Relaxed structures: Pnma Ca2Ge(100) on Fm-3m MgO(100)

2 cells of Ca2Ge(100) on 10 of MgO(100), with [010] along [01-2]; the film is strained by +4.0% and −3.0% in the plane and −0.3% along its normal. The learned potential PET-MAD placed the film on the substrate, for up to three pairs of terminations. DFT then relaxed up to 6 Å on each side of the interface, with the rest of the substrate held and the rest of the film rigid, and the same atoms of each slab alone.

The interface (48 Ca, 24 Ge, 90 Mg and 90 O atoms), relaxed in r2SCAN+rVV10:
252
Lattice="2.9591 8.8772 0 -8.8772 2.9591 0 0 0 56" pbc="T T F"
O -4.441 1.479 7.613
O -1.482 1.479 7.613
Mg -5.921 2.959 7.629
Mg -2.962 2.959 7.629
Mg -0.003 2.959 7.629
O -7.4 4.438 7.613
O -4.441 4.438 7.613
O -1.482 4.438 7.613
O 1.477 4.438 7.613
Mg -5.921 5.918 7.629
Mg -2.962 5.918 7.629
Mg -0.003 5.918 7.629
O -4.441 7.397 7.613
O -1.482 7.397 7.613
O 1.477 7.397 7.613
Mg -5.921 8.877 7.629
Mg -2.962 8.877 7.629
Mg -0.003 8.877 7.629
Mg 2.956 8.877 7.629
O -4.441 10.357 7.613
Mg -4.441 1.479 9.717
Mg -1.482 1.479 9.717
O -5.921 2.959 9.736
O -2.962 2.959 9.736
O -0.003 2.958 9.736
Mg -7.4 4.439 9.717
Mg -4.441 4.439 9.717
Mg -1.482 4.439 9.717
Mg 1.477 4.439 9.717
O -5.921 5.918 9.736
O -2.962 5.918 9.736
O -0.003 5.918 9.736
Mg -4.441 7.397 9.717
Mg -1.482 7.397 9.717
Mg 1.477 7.397 9.717
O -5.921 8.877 9.736
O -2.962 8.877 9.736
O -0.003 8.877 9.736
O 2.956 8.877 9.736
Mg -4.441 10.357 9.717
O -1.481 1.479 11.829
Mg -5.92 2.959 11.812
Mg -2.961 2.959 11.812
Mg -0.002 2.959 11.812
O -7.399 4.438 11.829
O -4.44 4.438 11.829
O -1.481 4.438 11.829
O 1.478 4.438 11.829
Mg -5.92 5.918 11.812
Mg -2.961 5.918 11.812
Mg -0.002 5.918 11.812
O -4.44 7.397 11.829
O -1.481 7.397 11.829
O 1.478 7.397 11.829
Mg -5.92 8.877 11.812
Mg -2.961 8.877 11.812
Mg -0.002 8.877 11.812
Mg 2.957 8.877 11.812
O -4.44 10.356 11.829
O -1.481 10.356 11.829
O 0 0 13.912
Mg -4.439 1.48 13.912
Mg -1.48 1.48 13.912
O -5.918 2.959 13.912
O -2.959 2.959 13.912
O 0 2.959 13.912
Mg -7.398 4.439 13.912
Mg -4.439 4.439 13.912
Mg -1.48 4.439 13.912
Mg 1.48 4.439 13.912
O -5.918 5.918 13.912
O -2.959 5.918 13.912
O 0 5.918 13.912
Mg -4.439 7.398 13.912
Mg -1.479 7.398 13.912
Mg 1.48 7.398 13.912
O -5.918 8.877 13.912
O -2.959 8.877 13.912
O 0 8.877 13.912
Mg -4.439 10.357 13.912
Mg 0 0 16.004
O -4.439 1.48 16.004
O -1.48 1.48 16.004
Mg -5.918 2.959 16.004
Mg -2.959 2.959 16.004
Mg 0 2.959 16.004
O -7.398 4.439 16.004
O -4.439 4.439 16.004
O -1.48 4.439 16.004
O 1.48 4.439 16.004
Mg -5.918 5.918 16.004
Mg -2.959 5.918 16.004
Mg 0 5.918 16.004
O -4.439 7.398 16.004
O -1.479 7.398 16.004
O 1.48 7.398 16.004
Mg -5.918 8.877 16.004
Mg -2.959 8.877 16.004
Mg 0 8.877 16.004
O -4.439 10.357 16.004
O 0 0 18.096
Mg -4.439 1.479 18.096
Mg -1.48 1.48 18.096
O -5.918 2.959 18.096
O -2.959 2.959 18.096
O 0 2.959 18.096
Mg -7.398 4.439 18.096
Mg -4.439 4.439 18.096
Mg -1.48 4.439 18.096
Mg 1.48 4.439 18.096
O -5.918 5.918 18.096
O -2.959 5.918 18.096
O 0 5.918 18.096
Mg -4.439 7.398 18.096
Mg -1.479 7.398 18.096
Mg 1.48 7.398 18.096
O -5.918 8.877 18.096
O -2.959 8.877 18.096
O 0 8.877 18.096
Mg -4.439 10.357 18.096
O -1.48 1.477 20.192
Mg -5.916 2.958 20.184
Mg -2.951 2.962 20.189
Mg 0.004 2.966 20.2
O -7.394 4.441 20.195
O -4.436 4.448 20.19
O -1.478 4.443 20.2
O 1.479 4.438 20.198
Mg -5.921 5.929 20.201
Mg -2.949 5.928 20.201
Mg -0.003 5.919 20.203
O -4.434 7.399 20.209
O -1.485 7.402 20.204
O 1.474 7.403 20.192
Mg -5.924 8.873 20.192
Mg -2.955 8.87 20.204
Mg -0.009 8.872 20.195
Mg 2.957 8.876 20.191
O -4.433 10.35 20.192
O -1.481 10.352 20.196
O -2.953 2.959 22.247
O 0.002 0.007 22.267
Mg -1.47 1.486 22.279
O -5.913 2.952 22.263
O 0.023 2.958 22.317
Mg -7.411 4.449 22.287
Mg -4.426 4.446 22.255
Mg 1.454 4.44 22.34
Mg -1.431 4.466 22.324
O -5.92 5.916 22.316
O -2.957 5.948 22.327
O -0.007 5.928 22.291
Mg -4.428 7.411 22.325
Mg 1.428 7.393 22.286
O -5.917 8.872 22.259
O -0.035 8.87 22.324
Mg -1.468 10.331 22.291
Mg -4.432 10.359 22.275
Mg -1.477 7.388 22.36
O -2.945 8.876 22.365
Mg -5.957 8.965 24.234
O -1.485 1.488 24.312
Mg -5.867 2.934 24.266
Mg -2.89 2.989 24.263
O -4.428 4.397 24.287
O 1.466 7.4 24.348
Mg 2.882 8.872 24.333
O -4.465 10.41 24.346
O -1.473 4.449 24.404
Mg -5.897 5.857 24.407
Mg -2.994 5.854 24.405
Mg -0.038 2.964 24.543
O -7.33 7.383 24.476
O -4.505 7.442 24.55
Mg 0.04 8.875 24.466
O -4.371 1.54 24.554
O -7.382 4.377 24.553
Mg -3 8.961 24.639
O -1.541 7.385 24.717
Mg 0.063 5.883 24.779
Ca -7.239 3.742 26.826
Ca -5.501 7.763 26.794
Ca -3.901 2.229 27.095
Ca -2.004 7.049 27.141
Ge -4.779 5.182 27.938
Ge -3.362 9.645 27.928
Ge -1.071 1.555 28.084
Ge 0.454 5.899 28.074
Ca -6.241 10.619 28.759
Ca -7.675 6.205 28.918
Ca -2.229 4.34 29.601
Ca -0.691 8.845 29.828
Ca -6.049 3.145 30.152
Ca -4.553 7.634 30.172
Ca 0.755 5.843 31.115
Ca -0.687 1.408 31.156
Ge -5.695 10.46 31.84
Ge -3.502 2.333 31.89
Ge -7.174 6.033 31.909
Ge -2.022 6.771 31.89
Ca -4.386 5.093 32.598
Ca -2.906 9.531 32.598
Ca -0.892 3.944 33.631
Ca 0.588 8.383 33.631
Ca -7.335 3.605 33.92
Ca -5.855 8.044 33.92
Ca -3.839 2.458 34.95
Ca -2.359 6.897 34.95
Ge -1.021 1.514 35.691
Ge -4.719 5.211 35.656
Ge 0.459 5.953 35.691
Ge -3.24 9.65 35.656
Ca -7.536 6.155 36.394
Ca -6.056 10.594 36.394
Ca -2.154 4.346 37.425
Ca -0.674 8.784 37.425
Ca -6.07 3.203 37.715
Ca -4.591 7.641 37.715
Ca -0.684 1.393 38.747
Ca 0.795 5.831 38.747
Ge -3.502 2.333 39.484
Ge -7.204 6.034 39.458
Ge -2.022 6.771 39.484
Ge -5.725 10.472 39.458
Ca -4.386 5.093 40.191
Ca -2.906 9.531 40.191
Ca -0.892 3.944 41.224
Ca 0.588 8.383 41.224
Ca -7.335 3.605 41.514
Ca -5.855 8.044 41.514
Ca -3.839 2.458 42.544
Ca -2.359 6.897 42.544
Ge -4.719 5.211 43.249
Ge -3.24 9.65 43.249
Ge -1.021 1.514 43.284
Ge 0.459 5.953 43.284
Ca -7.521 6.143 43.944
Ca -6.041 10.582 43.944
Ca -2.131 4.352 45.024
Ca -0.651 8.791 45.024
Ca -6.059 3.191 45.384
Ca -4.579 7.63 45.384
Ca -0.498 1.338 46.269
Ca 0.982 5.777 46.269
Ge -7.116 6.01 46.947
Ge -5.637 10.448 46.947
Ge -3.344 2.285 47.348
Ge -1.864 6.724 47.348
Ca -4.478 5.127 47.99
Ca -2.998 9.565 47.99
Ca -0.947 3.952 48.472
Ca 0.533 8.391 48.472

The strained slab of Pnma Ca2Ge(100) alone (48 Ca and 24 Ge atoms), relaxed in r2SCAN+rVV10:
72
Lattice="2.9591 8.8772 0 -8.8772 2.9591 0 0 0 35.84" pbc="T T F"
Ca -7.238 3.602 7.013
Ca -5.759 8.041 7.013
Ca -3.717 2.428 7.469
Ca -2.238 6.866 7.469
Ge -4.86 5.275 8.165
Ge -3.38 9.713 8.165
Ge -1.093 1.555 8.564
Ge 0.387 5.993 8.564
Ca -7.716 6.228 9.194
Ca -6.237 10.667 9.194
Ca -2.167 4.377 10.073
Ca -0.687 8.816 10.073
Ca -6.072 3.212 10.463
Ca -4.593 7.651 10.463
Ca -0.699 1.425 11.536
Ca 0.78 5.864 11.536
Ge -3.508 2.356 12.23
Ge -7.162 6.043 12.232
Ge -2.028 6.795 12.23
Ge -5.682 10.482 12.232
Ca -4.392 5.116 12.938
Ca -2.913 9.555 12.938
Ca -0.898 3.968 13.971
Ca 0.582 8.406 13.971
Ca -7.341 3.628 14.26
Ca -5.861 8.067 14.26
Ca -3.845 2.481 15.291
Ca -2.365 6.92 15.291
Ge -1.027 1.537 16.031
Ge -4.725 5.234 15.996
Ge 0.453 5.976 16.031
Ge -3.246 9.673 15.996
Ca -7.542 6.178 16.734
Ca -6.062 10.617 16.734
Ca -2.16 4.369 17.766
Ca -0.681 8.808 17.766
Ca -6.077 3.226 18.055
Ca -4.597 7.664 18.055
Ca -0.691 1.416 19.087
Ca 0.789 5.854 19.087
Ge -3.508 2.356 19.824
Ge -7.21 6.057 19.798
Ge -2.028 6.795 19.824
Ge -5.731 10.495 19.798
Ca -4.392 5.116 20.532
Ca -2.913 9.555 20.532
Ca -0.898 3.968 21.565
Ca 0.582 8.406 21.565
Ca -7.341 3.628 21.854
Ca -5.861 8.067 21.854
Ca -3.845 2.481 22.884
Ca -2.365 6.92 22.884
Ge -1.027 1.537 23.624
Ge -4.725 5.234 23.589
Ge 0.453 5.976 23.624
Ge -3.246 9.673 23.589
Ca -7.527 6.166 24.284
Ca -6.048 10.605 24.284
Ca -2.137 4.375 25.364
Ca -0.657 8.814 25.364
Ca -6.065 3.215 25.724
Ca -4.585 7.653 25.724
Ca -0.504 1.361 26.609
Ca 0.975 5.8 26.609
Ge -7.123 6.033 27.287
Ge -5.643 10.472 27.287
Ge -3.35 2.309 27.688
Ge -1.871 6.747 27.688
Ca -4.484 5.15 28.33
Ca -3.004 9.588 28.33
Ca -0.953 3.976 28.813
Ca 0.526 8.414 28.813
